Relaxed point defects in TiMgCu2O4 (C2/c)

Each is one defect in a periodic cell, named by the atoms that it adds and removes. Nearby atoms may have rearranged, and its site needn't be the most stable one. Unless it was free, the lattice is the bulk crystal's, which may come from another functional.

One O vacancy (Cu20Mg10O39Ti10, charge +2), loosely relaxed in r2SCAN:
79
Lattice="-7.4802 -3.0391 4.9944 2.9054 -3.0391 9.9835 -5.9553 9.1173 0.0017" pbc="T T T"
Cu -3.339 2.275 1.267
Cu -3.355 5.277 1.32
Mg -6.353 6.826 1.251
O -1.602 -0.684 1.833
O -1.57 2.237 1.78
O -5.876 0.811 3.242
O -5.843 3.733 3.176
O -5.916 6.873 3.244
Cu -4.049 3.813 3.626
Ti -7.055 2.215 3.696
Mg -7.113 5.291 3.725
Ti -1.169 -0.87 3.759
Cu -4.151 0.683 3.774
Mg -1.319 2.132 3.756
Cu -10.062 6.828 3.777
Cu -4.183 6.868 3.752
O -8.32 0.83 4.128
O -2.272 3.844 4.176
O -8.324 3.715 4.34
O -8.314 6.859 4.266
O -2.426 0.611 4.359
O -0.668 -0.722 5.675
O -6.645 2.275 5.691
O -12.58 5.374 5.68
O -6.655 -0.775 5.788
O -6.614 5.212 5.776
Mg -7.999 0.736 6.055
Ti -7.822 3.851 6.214
Cu -10.827 5.272 6.241
Mg -1.909 -2.296 6.261
Ti -7.778 -2.245 6.286
Cu -4.91 -0.683 6.311
Ti -1.882 0.795 6.275
Cu -4.895 2.212 6.251
Cu -4.865 5.344 6.278
O -3.122 2.21 6.716
O -3.146 -0.705 6.829
O -9.058 2.242 6.848
O -9.068 5.192 6.751
O -3.104 5.386 6.8
O -7.405 -2.333 8.206
O -1.432 0.703 8.163
O -7.429 3.65 8.205
O -1.427 -2.205 8.252
Cu -5.455 1.313 8.532
Ti -2.671 -0.823 8.75
Mg -2.609 2.287 8.742
Cu -5.679 3.75 8.742
Ti -2.735 5.242 8.719
Mg -8.59 5.367 8.745
Cu -5.651 -2.304 8.753
Cu 0.327 -2.261 8.761
Ti -8.933 2.456 8.757
O -3.888 -2.203 9.22
O -3.911 3.851 9.222
O 2.071 -2.338 9.338
O -3.872 0.691 9.315
O -9.94 3.862 9.339
O -8.167 2.355 10.565
O -2.185 -3.854 10.737
O -8.167 -0.842 10.693
O -2.183 -0.712 10.669
O -2.195 2.22 10.756
Cu -6.396 2.251 11.062
Cu -6.394 -3.815 11.227
Mg -3.446 -2.278 11.219
Cu -6.419 -0.793 11.236
Mg -9.348 0.751 11.226
Ti -3.412 0.823 11.211
Cu -0.441 -3.768 11.267
Ti -9.287 3.899 11.362
O -4.632 -3.899 11.72
O -4.675 2.182 11.685
O -4.665 -0.697 11.798
O -8.898 3.752 13.208
O -8.922 0.861 13.251
Cu -7.154 -2.288 13.622
Mg -4.202 -3.798 13.738
Cu -7.177 0.749 13.778

One O vacancy (Cu20Mg10O39Ti10, charge +1, atomic moments summing to 0.6 μB), loosely relaxed in r2SCAN:
79
Lattice="-7.4802 -3.0391 4.9944 2.9054 -3.0391 9.9835 -5.9553 9.1173 0.0017" pbc="T T T"
Cu -3.328 2.3 1.263
Cu -3.351 5.252 1.307
Mg -6.341 6.828 1.255
O -1.606 -0.687 1.824
O -1.557 2.244 1.773
O -5.871 0.819 3.241
O -5.844 3.737 3.173
O -5.905 6.889 3.251
Cu -4.048 3.812 3.618
Ti -1.175 -0.853 3.75
Cu -4.129 0.724 3.748
Ti -7.052 2.229 3.716
Mg -7.107 5.301 3.729
Mg -1.221 2.184 3.759
Cu -10.071 6.821 3.772
Cu -4.164 6.836 3.752
O -8.311 0.841 4.17
O -2.277 3.842 4.183
O -2.398 0.655 4.334
O -8.324 3.727 4.333
O -8.32 6.877 4.257
O -0.67 -0.711 5.667
O -6.631 2.31 5.675
O -12.584 5.371 5.671
O -6.641 -0.805 5.755
O -6.619 5.238 5.762
Mg -7.913 0.748 6.12
Cu 1.083 -0.783 6.222
Ti -7.809 3.862 6.228
Cu -10.825 5.281 6.213
Mg -1.91 -2.284 6.255
Ti -7.797 -2.234 6.266
Ti -1.893 0.812 6.265
Cu -4.869 5.353 6.262
Cu -4.919 -0.672 6.356
Cu -4.919 2.181 6.354
O -3.12 2.206 6.73
O -9.073 5.21 6.735
O -3.138 -0.693 6.827
O -9.053 2.252 6.837
O -3.117 5.384 6.803
O -7.396 -2.338 8.183
O -1.435 -2.2 8.247
O -1.424 0.71 8.164
O -7.426 3.698 8.185
Cu -5.653 -2.171 8.74
Cu -5.725 0.867 8.698
Mg -2.636 2.28 8.741
Ti -8.852 2.404 8.747
Cu -5.665 3.597 8.719
Ti -2.745 5.231 8.723
Mg -8.604 5.367 8.736
Cu 0.316 -2.237 8.76
Ti -2.665 -0.81 8.752
O -3.89 -2.187 9.225
O -3.911 3.84 9.222
O 2.061 -2.337 9.323
O -3.888 0.701 9.306
O -9.905 3.82 9.315
O -8.178 2.36 10.611
O -2.191 -3.851 10.731
O -8.165 -0.831 10.72
O -2.176 -0.701 10.666
O -2.198 2.213 10.756
Cu -6.389 -0.713 11.146
Cu -6.391 2.212 11.05
Mg -3.437 -2.274 11.222
Mg -9.363 0.755 11.229
Ti -3.442 0.827 11.194
Cu -0.448 -3.758 11.263
Ti -9.291 3.891 11.347
O -4.637 -3.892 11.711
O -4.67 2.197 11.696
O -4.658 -0.691 11.791
O -8.907 3.752 13.197
O -8.928 0.856 13.252
Mg -4.209 -3.791 13.726
Cu -7.156 -2.274 13.681
Cu -7.18 0.759 13.78

One Cu vacancy (Cu19Mg10O40Ti10, charge -1), loosely relaxed in r2SCAN:
79
Lattice="-7.4802 -3.0391 4.9944 2.9054 -3.0391 9.9835 -5.9553 9.1173 0.0017" pbc="T T T"
Cu -3.344 2.296 1.204
Mg -6.347 6.832 1.25
O -1.596 2.213 1.73
O -1.615 -0.723 1.809
O -5.864 3.748 3.185
O -5.873 0.825 3.253
O -5.867 6.896 3.257
Ti -1.08 -0.779 3.738
Ti -7.089 2.21 3.744
Cu -4.113 3.823 3.735
Mg -7.119 5.334 3.735
Cu -10.063 6.848 3.728
Cu -4.124 0.741 3.792
Cu -4.121 6.74 3.756
O -8.313 0.831 4.236
O -2.355 3.863 4.232
O -8.309 6.926 4.225
O -2.367 0.703 4.336
O -8.329 3.739 4.318
O -6.637 -0.829 5.745
O -0.666 -0.707 5.679
O -6.628 2.337 5.673
O -6.646 5.249 5.746
O -12.588 5.369 5.662
Cu -10.818 5.27 6.133
Mg -1.916 -2.268 6.226
Cu -4.871 -0.722 6.179
Mg -7.861 0.752 6.242
Cu -4.879 2.262 6.235
Mg -1.905 3.798 6.249
Ti -7.86 3.869 6.241
Cu -4.891 5.332 6.241
Ti -7.811 -2.228 6.33
Cu 1.05 -0.818 6.32
Ti -1.87 0.825 6.28
Cu -10.838 2.297 6.268
O -3.123 2.211 6.73
O -9.089 5.245 6.712
O -3.146 -0.692 6.8
O -9.086 2.333 6.814
O -3.142 5.372 6.802
O -7.412 -2.362 8.15
O -1.456 -2.208 8.229
O -1.423 0.722 8.157
O -7.402 3.753 8.167
O -7.394 0.836 8.25
Cu 0.303 -2.254 8.724
Ti -2.788 -0.889 8.731
Mg -8.604 -0.773 8.744
Ti -8.62 2.212 8.741
Mg -2.65 2.278 8.737
Cu -5.652 3.781 8.723
Mg -8.652 5.335 8.729
Ti -2.718 5.27 8.736
Cu -5.639 0.862 8.756
O -3.882 -2.199 9.231
O -3.897 3.852 9.224
O 2.05 -2.349 9.303
O -3.898 0.719 9.316
O -9.853 3.731 9.312
O -2.215 -3.875 10.744
O -8.156 -0.811 10.75
O -2.204 -0.692 10.672
O -2.203 2.223 10.747
O -8.151 2.335 10.663
Cu -0.456 -3.831 11.24
Mg -3.455 -2.279 11.217
Ti -3.391 0.814 11.234
Cu -6.397 2.263 11.212
Ti -9.381 3.867 11.242
Cu -6.435 -0.693 11.343
O -4.653 -3.877 11.734
O -4.644 2.197 11.716
O -4.662 -0.695 11.82
O -8.936 0.844 13.248
O -8.913 3.736 13.157
Mg -4.199 -3.81 13.74
Cu -7.161 -2.281 13.706
Cu -7.178 0.767 13.741

One Ti vacancy (Cu20Mg10O40Ti9, charge -4), relaxed in r2SCAN:
79
Lattice="-7.4802 -3.0391 4.9944 2.9054 -3.0391 9.9835 -5.9553 9.1173 0.0017" pbc="T T T"
Mg -6.327 6.878 1.25
Cu -3.426 2.409 1.274
Cu -3.345 5.262 1.251
O -1.776 2.458 1.832
O -1.735 -0.902 1.904
O -5.884 0.857 3.205
O -5.879 3.756 3.176
O -5.857 6.868 3.252
Ti -1.112 -0.749 3.605
Mg -1.151 2.226 3.638
Cu -4.111 3.786 3.705
Cu -10.027 6.828 3.732
Cu -4.162 0.742 3.808
Ti -7.086 2.198 3.757
Mg -7.11 5.35 3.754
Cu -4.118 6.819 3.769
O -8.334 0.863 4.198
O -8.336 3.759 4.322
O -2.373 3.884 4.274
O -8.298 6.878 4.304
O -2.411 0.684 4.354
O -6.491 -0.579 5.646
O -12.453 5.186 5.594
O -6.635 2.365 5.66
O -0.691 -0.713 5.756
O -6.616 5.236 5.767
Mg -1.891 -2.274 6.236
Cu -4.855 -0.646 6.247
Mg -7.871 0.626 6.241
Ti -1.848 0.799 6.213
Cu -4.882 2.205 6.215
Ti -7.85 3.855 6.247
Cu -10.775 5.252 6.208
Cu -4.856 5.305 6.239
Cu 1.067 -0.772 6.263
Mg -1.901 3.792 6.257
O -3.125 2.18 6.722
O -3.098 5.364 6.734
O -3.127 -0.711 6.845
O -9.075 2.368 6.808
O -9.044 5.266 6.763
O -1.45 0.709 8.19
O -7.377 3.743 8.166
O -1.448 -2.207 8.269
O -7.398 0.847 8.277
O -7.404 -2.394 8.419
Cu 0.33 -2.267 8.673
Ti -2.675 -0.819 8.721
Cu -5.636 0.753 8.717
Cu 0.292 0.773 8.749
Ti -8.647 2.187 8.729
Mg -2.654 2.312 8.716
Cu -5.627 3.783 8.71
Cu -5.663 -2.253 8.796
Mg -8.61 5.312 8.753
Ti -2.683 5.337 8.878
O 2.076 -2.396 9.045
O -3.891 -2.21 9.219
O -3.888 3.837 9.23
O -3.899 0.718 9.304
O -9.844 3.749 9.29
O -8.137 2.351 10.635
O -2.242 -3.862 10.723
O -8.172 -0.816 10.721
O -2.25 -0.709 10.657
O -2.205 2.188 10.741
Mg -3.448 -2.289 11.222
Cu -6.418 -0.746 11.223
Ti -3.432 0.832 11.231
Cu -6.401 2.319 11.214
Cu -0.509 -3.904 11.268
Ti -9.431 3.829 11.264
O -4.648 -3.857 11.732
O -4.652 2.198 11.718
O -4.677 -0.693 11.798
O -8.861 3.738 13.122
O -8.92 0.804 13.184
Cu -7.183 0.78 13.728
Mg -4.193 -3.844 13.821

One Ti vacancy (Cu20Mg10O40Ti9, charge -3, atomic moments summing to 1 μB), relaxed in r2SCAN:
79
Lattice="-7.4802 -3.0391 4.9944 2.9054 -3.0391 9.9835 -5.9553 9.1173 0.0017" pbc="T T T"
Cu -3.404 2.418 1.273
Cu -3.345 5.286 1.253
Mg -6.327 6.884 1.251
O -1.752 2.459 1.815
O -1.74 -0.893 1.907
O -5.885 0.847 3.226
O -5.872 3.752 3.176
O -5.859 6.869 3.254
Ti -1.106 -0.75 3.607
Mg -1.133 2.23 3.645
Ti -7.1 2.206 3.748
Cu -4.107 3.794 3.699
Cu -10.03 6.828 3.719
Cu -4.166 0.729 3.822
Mg -7.109 5.351 3.755
Cu -4.12 6.818 3.768
O -8.338 0.865 4.203
O -2.413 0.69 4.35
O -8.333 3.756 4.321
O -2.369 3.873 4.256
O -8.309 6.877 4.301
O -12.452 5.191 5.594
O -6.506 -0.588 5.657
O -6.63 2.358 5.659
O -0.699 -0.714 5.752
O -6.618 5.236 5.768
Mg -1.901 -2.273 6.233
Cu -4.851 -0.607 6.189
Mg -7.866 0.676 6.241
Ti -1.835 0.802 6.217
Cu -4.878 2.225 6.214
Cu -10.774 5.224 6.205
Cu 1.061 -0.772 6.26
Mg -1.904 3.792 6.254
Ti -7.848 3.861 6.251
Cu -4.862 5.314 6.253
O -3.127 2.179 6.716
O -3.1 5.362 6.735
O -3.145 -0.71 6.842
O -9.076 2.364 6.807
O -9.047 5.261 6.764
O -1.449 0.705 8.186
O -7.375 3.741 8.166
O -1.449 -2.208 8.266
O -7.389 0.848 8.272
O -7.402 -2.392 8.417
Cu 0.332 -2.286 8.645
Ti -2.672 -0.826 8.724
Cu -5.638 0.77 8.745
Ti -8.638 2.193 8.736
Mg -2.654 2.31 8.715
Cu -5.625 3.778 8.708
Cu -5.668 -2.268 8.832
Mg -8.612 5.311 8.756
Ti -2.685 5.331 8.878
O 2.07 -2.399 9.048
O -3.891 -2.207 9.222
O -3.888 3.833 9.233
O -3.897 0.711 9.307
O -9.846 3.745 9.289
O -8.139 2.349 10.634
O -2.241 -3.868 10.728
O -8.169 -0.817 10.722
O -2.229 -0.711 10.661
O -2.203 2.184 10.746
Mg -3.436 -2.291 11.229
Cu -6.413 -0.76 11.224
Ti -3.438 0.836 11.23
Cu -6.402 2.317 11.215
Cu -0.518 -3.935 11.292
Ti -9.444 3.828 11.263
O -4.654 -3.855 11.728
O -4.653 2.196 11.718
O -4.671 -0.698 11.799
O -8.868 3.744 13.126
O -8.918 0.802 13.184
Cu -7.186 -2.253 13.724
Cu -7.186 0.773 13.74
Mg -4.219 -3.845 13.806

One interstitial O atom (Cu20Mg10O41Ti10, charge -2), loosely relaxed in r2SCAN:
81
Lattice="-7.4802 -3.0391 4.9944 2.9054 -3.0391 9.9835 -5.9553 9.1173 0.0017" pbc="T T T"
Ti -0.407 0.786 1.223
Mg -6.412 6.817 1.245
Cu -3.383 2.255 1.282
Cu -3.354 5.307 1.287
O -1.704 -0.71 1.836
O -1.632 2.208 1.761
O -5.878 3.723 3.181
O -5.935 0.844 3.264
O -5.912 6.891 3.258
Cu -10.045 7.031 3.649
Ti -1.218 -0.839 3.712
Ti -7.215 2.204 3.725
Mg -1.167 2.251 3.736
Cu -4.115 3.762 3.691
Cu -4.176 0.684 3.756
Mg -7.09 5.308 3.766
O -2.37 3.86 4.218
O -2.419 0.688 4.326
O -8.366 0.791 4.268
O -8.306 3.727 4.343
O -8.306 6.874 4.269
O -10.786 5.318 4.49
O -0.728 -0.725 5.678
O -6.663 2.292 5.668
O -6.662 -0.836 5.763
O -6.598 5.23 5.781
O -12.694 5.352 5.936
Cu 1.023 -0.742 6.166
Ti -1.904 0.795 6.242
Cu -4.927 2.194 6.199
Mg -1.98 3.758 6.21
Mg -1.907 -2.315 6.255
Cu -4.914 -0.774 6.283
Mg -7.881 0.732 6.262
Ti -7.821 3.844 6.283
Cu -4.859 5.296 6.389
Cu -10.878 5.256 6.505
O -3.19 2.127 6.682
O -3.158 -0.761 6.829
O -9.079 2.335 6.837
O -9.031 5.202 6.806
O -3.076 5.36 6.857
O -7.438 -2.356 8.206
O -1.473 0.676 8.164
O -7.304 3.701 8.201
O -1.402 -2.221 8.281
O -7.402 0.793 8.259
Cu -5.652 -2.362 8.678
Ti -2.674 -0.858 8.729
Mg -2.741 2.261 8.707
Cu -11.601 3.875 8.664
Cu -5.508 3.87 8.696
Cu 0.374 -2.404 8.754
Cu -5.65 0.709 8.759
Ti -8.582 2.207 8.77
Mg -8.576 5.293 8.77
O -3.895 -2.226 9.213
O -3.757 3.902 9.248
O 2.133 -2.385 9.324
O -3.904 0.673 9.323
O -9.856 3.721 9.262
O -2.277 -3.88 10.733
O -8.196 -0.859 10.72
O -2.214 -0.731 10.674
O -8.169 2.327 10.655
O -2.204 2.181 10.759
Mg -3.45 -2.295 11.235
Cu -6.422 2.242 11.21
Ti -9.539 3.845 11.221
Cu -0.562 -3.814 11.334
Cu -6.469 -0.744 11.326
Ti -3.395 0.808 11.254
O -4.735 -3.816 11.696
O -4.67 2.169 11.727
O -4.68 -0.714 11.785
O -8.937 3.924 13.037
O -8.925 0.578 13.082
Cu -7.137 0.558 13.649
Mg -4.243 -3.794 13.722
Cu -7.212 -2.168 13.716
Ti -9.652 2.198 13.885

One interstitial O atom (Cu20Mg10O41Ti10, charge -1, atomic moments summing to 1 μB), loosely relaxed in r2SCAN:
81
Lattice="-7.4802 -3.0391 4.9944 2.9054 -3.0391 9.9835 -5.9553 9.1173 0.0017" pbc="T T T"
Ti -0.439 0.805 1.218
Mg -6.403 6.825 1.244
Cu -3.396 2.275 1.28
Cu -3.367 5.275 1.31
O -1.691 -0.713 1.839
O -1.642 2.215 1.755
O -5.873 3.724 3.179
O -5.915 0.822 3.265
O -5.897 6.892 3.255
Ti -1.192 -0.839 3.724
Ti -7.136 2.2 3.748
Mg -1.162 2.258 3.738
Cu -4.109 3.778 3.683
Cu -10.063 6.976 3.7
Cu -4.157 0.665 3.753
Mg -7.093 5.307 3.764
O -2.365 3.867 4.21
O -2.405 0.691 4.326
O -8.361 0.817 4.25
O -8.312 3.713 4.33
O -8.301 6.884 4.263
O -10.726 5.199 4.506
O -0.717 -0.721 5.681
O -6.656 2.3 5.676
O -6.673 -0.835 5.763
O -6.61 5.225 5.779
O -12.679 5.373 5.887
Cu 1.024 -0.761 6.199
Ti -1.912 0.798 6.235
Cu -4.924 2.206 6.222
Mg -1.986 3.764 6.195
Mg -1.902 -2.309 6.256
Cu -4.92 -0.76 6.28
Mg -7.89 0.743 6.254
Ti -7.852 3.852 6.267
Cu -4.87 5.3 6.382
Cu -10.878 5.325 6.466
O -3.18 2.138 6.688
O -3.16 -0.749 6.827
O -9.087 2.343 6.835
O -9.043 5.22 6.809
O -3.089 5.36 6.867
O -7.429 -2.351 8.188
O -1.467 0.678 8.167
O -7.315 3.707 8.193
O -1.411 -2.214 8.283
O -7.402 0.796 8.252
Cu 0.363 -2.386 8.739
Cu -5.652 -2.348 8.677
Ti -2.681 -0.857 8.731
Mg -2.733 2.255 8.709
Cu -11.598 3.856 8.68
Cu -5.521 3.868 8.689
Cu -5.65 0.718 8.75
Ti -8.566 2.21 8.77
Mg -8.57 5.295 8.78
O -3.901 -2.232 9.217
O -3.763 3.91 9.234
O 2.113 -2.388 9.319
O -3.909 0.676 9.321
O -9.859 3.728 9.277
O -8.185 -0.856 10.729
O -2.226 -0.729 10.674
O -8.171 2.328 10.66
O -2.27 -3.89 10.757
O -2.21 2.185 10.754
Mg -3.455 -2.297 11.237
Ti -3.409 0.812 11.245
Cu -6.419 2.256 11.202
Ti -9.531 3.843 11.225
Cu -6.454 -0.751 11.304
Cu -0.554 -3.832 11.354
O -4.726 -3.829 11.707
O -4.67 2.178 11.724
O -4.686 -0.715 11.81
O -8.93 0.606 13.077
O -8.949 3.869 13.084
Cu -7.145 0.581 13.606
Mg -4.244 -3.801 13.725
Cu -7.205 -2.224 13.716
Ti -9.721 2.183 13.872

One interstitial Cu atom (Cu21Mg10O40Ti10, charge +1), loosely relaxed in r2SCAN:
81
Lattice="-7.4802 -3.0391 4.9944 2.9054 -3.0391 9.9835 -5.9553 9.1173 0.0017" pbc="T T T"
Mg -6.348 6.848 1.248
Cu -3.404 1.894 1.434
O -1.619 -0.716 1.823
O -1.615 2.173 1.759
O -5.853 3.745 3.154
O -5.866 0.825 3.254
O -5.873 6.902 3.262
Ti -1.141 -0.833 3.735
Cu -4.106 3.804 3.721
Cu -10.067 6.835 3.726
Cu -4.117 0.746 3.752
Ti -7.056 2.218 3.786
Mg -7.091 5.322 3.76
Cu -4.122 6.841 3.769
O -8.294 0.834 4.189
O -2.353 3.876 4.223
O -8.317 6.905 4.235
O -2.374 0.699 4.316
O -8.319 3.738 4.32
O -0.68 -0.703 5.668
O -6.646 2.325 5.679
O -12.579 5.378 5.677
O -6.665 -0.816 5.756
O -6.634 5.247 5.761
Mg -1.895 -2.278 6.237
Ti -7.856 -2.218 6.236
Cu 1.07 -0.767 6.218
Mg -7.935 0.755 6.227
Ti -1.899 0.837 6.213
Cu -4.892 2.265 6.219
Mg -1.912 3.804 6.234
Cu -10.832 5.327 6.236
Cu -4.915 -0.747 6.262
Ti -7.871 3.879 6.252
Cu -4.885 5.311 6.268
Cu -10.883 2.64 6.46
O -3.135 2.208 6.709
O -9.079 5.268 6.741
O -3.158 -0.709 6.8
O -9.093 2.377 6.84
O -3.137 5.372 6.817
O -1.408 0.714 8.133
O -7.396 -2.35 8.169
O -7.392 0.829 8.235
O -7.38 3.754 8.172
O -1.455 -2.186 8.261
Cu -5.656 -2.295 8.715
Ti -2.748 -0.869 8.684
Mg -8.611 -0.758 8.732
Cu -5.63 0.762 8.731
Mg -2.723 2.318 8.699
Cu -5.64 3.827 8.727
Ti -2.651 5.261 8.737
Cu 0.302 -2.281 8.759
Ti -8.593 2.21 8.751
Mg -8.607 5.308 8.752
O -3.911 -2.237 9.229
O -3.892 3.884 9.23
O 2.054 -2.339 9.311
O -3.868 0.707 9.307
O -9.853 3.743 9.318
Cu -0.917 0.757 10.17
O -8.164 -0.82 10.733
O -2.208 -0.766 10.682
O -8.156 2.339 10.67
O -2.217 -3.877 10.754
O -2.204 2.245 10.759
Mg -3.451 -2.3 11.242
Cu -6.413 -0.748 11.234
Cu -6.411 2.295 11.22
Ti -9.4 3.856 11.233
Cu -0.468 -3.817 11.267
Ti -3.514 0.807 11.261
O -4.662 -3.874 11.724
O -4.663 2.217 11.73
O -4.669 -0.691 11.799
O -8.925 0.824 13.241
O -8.913 3.74 13.163
Cu -7.009 -2.277 13.324
Mg -4.18 -3.805 13.729
Cu -7.167 0.763 13.747

One interstitial Mg atom (Cu20Mg11O40Ti10, charge +2), loosely relaxed in r2SCAN:
81
Lattice="-7.4802 -3.0391 4.9944 2.9054 -3.0391 9.9835 -5.9553 9.1173 0.0017" pbc="T T T"
Cu -3.344 2.252 1.251
Mg -6.315 6.84 1.257
O -1.583 2.213 1.741
O -1.59 -0.701 1.822
Cu -3.577 5.311 1.856
O -5.854 3.75 3.204
O -5.858 0.797 3.256
O -5.854 6.897 3.263
Ti -6.912 2.247 3.734
Mg -7.106 5.33 3.737
Cu -10.047 6.911 3.722
Ti -1.091 -0.818 3.752
Cu -4.102 0.726 3.765
Cu -4.118 3.761 3.812
O -8.3 6.921 4.228
O -2.356 0.702 4.32
O -8.371 0.881 4.258
O -8.365 3.723 4.345
O -2.358 3.846 4.257
Mg -9.673 2.288 4.823
O -6.617 -0.843 5.749
O -0.655 -0.708 5.665
O -6.62 2.335 5.685
O -6.586 5.284 5.731
O -12.553 5.377 5.677
Mg -1.913 -2.262 6.224
Ti -7.86 -2.225 6.248
Ti -1.926 0.827 6.225
Cu -10.8 5.338 6.224
Cu -4.866 -0.78 6.26
Mg -7.765 0.718 6.295
Cu -4.863 2.29 6.262
Ti -7.704 3.929 6.328
Cu -4.836 5.323 6.258
O -9.042 5.215 6.713
O -3.121 -0.703 6.824
O -3.105 2.217 6.752
O -9.13 2.315 6.764
O -3.096 5.375 6.827
O -7.367 -2.337 8.169
O -1.42 -2.244 8.234
O -1.402 0.679 8.165
O -7.365 3.734 8.19
O -7.395 0.851 8.277
Cu 0.405 0.276 8.419
Cu -5.615 -2.27 8.706
Cu 0.327 -2.321 8.747
Ti -2.596 -0.846 8.743
Ti -8.663 2.2 8.749
Mg -2.618 2.28 8.745
Cu -5.598 3.774 8.715
Mg -8.63 5.317 8.747
Mg -8.589 -0.768 8.754
Cu -5.635 0.783 8.762
Cu -11.599 3.831 8.811
Ti -2.644 5.25 8.755
O -3.868 -2.194 9.214
O -3.847 3.858 9.228
O 2.07 -2.346 9.309
O -3.877 0.712 9.301
O -9.84 3.743 9.311
O -8.14 2.34 10.64
O -2.189 -3.867 10.747
O -2.188 -0.7 10.673
O -8.144 -0.845 10.767
O -2.191 2.185 10.783
Cu -6.378 -3.831 11.173
Mg -3.433 -2.289 11.215
Ti -3.484 0.816 11.166
Cu -6.387 2.302 11.179
Cu -0.437 -3.794 11.26
Cu -6.391 -0.769 11.262
Mg -9.348 0.753 11.26
Ti -9.348 3.869 11.263
O -4.642 -3.87 11.719
O -4.649 2.213 11.723
O -4.646 -0.701 11.844
O -8.892 3.763 13.165
O -8.867 0.839 13.264
Cu -7.077 1.302 13.48
Mg -4.204 -3.797 13.74

One interstitial Mg atom (Cu20Mg11O40Ti10, charge +1, atomic moments summing to 0.9 μB), loosely relaxed in r2SCAN:
81
Lattice="-7.4802 -3.0391 4.9944 2.9054 -3.0391 9.9835 -5.9553 9.1173 0.0017" pbc="T T T"
Cu -3.332 2.234 1.229
Mg -6.301 6.815 1.257
O -1.578 2.216 1.739
O -1.588 -0.711 1.811
Cu -3.57 5.34 1.862
O -5.864 0.784 3.239
O -5.812 3.819 3.246
O -5.858 6.919 3.271
Ti -1.118 -0.816 3.748
Ti -6.936 2.265 3.67
Mg -7.102 5.343 3.745
Cu -10.06 6.909 3.734
Cu -4.117 0.716 3.764
Cu -4.102 3.862 3.866
O -8.31 6.918 4.238
O -2.37 0.701 4.31
O -8.389 0.866 4.274
O -8.368 3.726 4.344
O -2.332 3.858 4.266
Mg -9.668 2.283 4.844
O -6.623 -0.847 5.738
O -0.667 -0.703 5.659
O -6.622 2.346 5.704
O -6.589 5.301 5.74
O -12.549 5.38 5.681
Mg -1.912 -2.265 6.24
Ti -7.86 -2.229 6.244
Cu -4.873 -0.795 6.24
Ti -1.936 0.828 6.233
Cu -10.791 5.32 6.223
Cu -4.83 5.315 6.246
Mg -7.751 0.726 6.284
Cu -4.869 2.33 6.267
Ti -7.675 3.909 6.321
O -9.034 5.203 6.716
O -3.135 -0.711 6.808
O -3.111 2.223 6.754
O -9.116 2.318 6.783
O -3.091 5.37 6.823
O -1.409 0.672 8.144
O -7.381 -2.335 8.165
O -1.435 -2.221 8.243
O -7.358 3.742 8.2
O -7.376 0.842 8.275
Cu 0.399 0.297 8.403
Cu -5.636 -2.271 8.725
Mg -8.604 -0.767 8.744
Ti -2.667 -0.819 8.744
Cu -5.595 3.787 8.726
Mg -8.622 5.322 8.741
Cu 0.313 -2.31 8.754
Cu -5.615 0.766 8.771
Ti -8.627 2.2 8.754
Mg -2.623 2.269 8.764
Cu -11.603 3.822 8.826
Ti -2.637 5.249 8.756
O -3.881 -2.219 9.216
O -3.843 3.862 9.23
O 2.066 -2.351 9.303
O -3.854 0.706 9.292
O -9.834 3.739 9.313
O -2.188 -3.876 10.744
O -8.167 -0.849 10.746
O -2.178 -0.727 10.67
O -8.124 2.341 10.651
O -2.155 2.207 10.758
Cu -6.386 -3.81 11.159
Cu -0.432 -3.807 11.24
Mg -3.432 -2.303 11.212
Cu -6.414 -0.846 11.221
Cu -6.367 2.313 11.186
Mg -9.342 0.751 11.262
Ti -3.432 0.767 11.269
Ti -9.355 3.865 11.254
O -4.65 -3.883 11.712
O -4.638 2.207 11.738
O -4.686 -0.735 11.783
O -8.901 3.764 13.167
O -8.864 0.84 13.257
Cu -7.075 1.297 13.479
Mg -4.216 -3.787 13.734

One interstitial Ti atom (Cu20Mg10O40Ti11, charge +4), loosely relaxed in r2SCAN:
81
Lattice="-7.4802 -3.0391 4.9944 2.9054 -3.0391 9.9835 -5.9553 9.1173 0.0017" pbc="T T T"
Cu -3.395 5.343 1.285
Mg -6.338 6.846 1.257
O -1.69 2.143 1.55
O -1.539 -0.627 1.813
Cu -3.57 2.333 1.765
O -5.833 3.822 3.197
O -5.885 0.853 3.279
O -5.865 6.949 3.265
Ti -6.881 2.395 3.728
Cu -10.064 6.836 3.713
Ti -1.155 -0.827 3.768
Cu -4.126 0.782 3.808
Cu -4.093 3.86 3.76
Mg -7.1 5.37 3.752
O -2.341 3.845 4.197
O -8.323 6.928 4.232
O -2.361 0.721 4.302
O -8.323 3.714 4.31
O -6.665 2.304 5.64
O -0.649 -0.688 5.661
O -12.51 5.356 5.659
O -6.59 -0.828 5.767
O -6.635 5.226 5.756
Cu -4.854 5.255 6.134
Mg -1.858 -2.263 6.195
Ti -1.925 0.837 6.24
Cu -4.903 2.238 6.18
Mg -1.915 3.777 6.205
Ti -7.944 3.855 6.234
Cu -4.823 -0.825 6.35
Mg -7.82 0.763 6.251
Cu -10.768 5.387 6.296
Ti -7.569 -2.332 6.371
O -3.16 2.207 6.695
O -9.107 2.339 6.799
O -9.003 5.326 6.81
O -3.144 5.357 6.804
O -3.037 -0.759 6.9
O -7.305 -2.285 8.216
O -7.405 0.786 8.22
O -1.462 0.82 8.17
O -7.369 3.703 8.156
Cu -5.531 5.963 8.319
Cu -5.496 -2.268 8.672
O -0.909 -1.817 8.676
Cu -5.649 0.718 8.715
Mg -2.708 2.309 8.717
Cu -5.627 3.628 8.726
Mg -8.587 -0.766 8.773
Ti -2.549 -0.742 8.818
Ti -8.581 2.201 8.751
Cu -11.593 3.819 8.756
Mg -8.591 5.264 8.799
O -3.718 -2.193 9.196
O -3.891 3.899 9.223
O 2.009 -2.288 9.323
O -3.904 0.697 9.29
O -9.844 3.726 9.312
Ti 0.693 -1.01 9.664
O -8.161 2.318 10.651
O -2.165 -3.886 10.786
O -8.153 -0.838 10.773
O -2.24 -0.62 10.78
O -2.242 2.212 10.752
Cu -6.365 -3.777 11.16
Mg -3.437 -2.266 11.239
Ti -3.534 0.886 11.161
Cu -6.431 2.275 11.242
Ti -9.383 3.873 11.207
Cu -0.413 -3.804 11.319
Cu -6.416 -0.718 11.307
O -4.631 -3.87 11.723
O -4.685 2.258 11.755
O -4.677 -0.674 11.878
O -8.91 0.817 13.221
O -8.912 3.705 13.163
Cu -7.177 -1.812 13.51
Mg -4.039 -3.805 13.722
Cu -7.148 0.758 13.704
Ti -10.076 2.176 13.662
O -5.652 -2.577 14.274
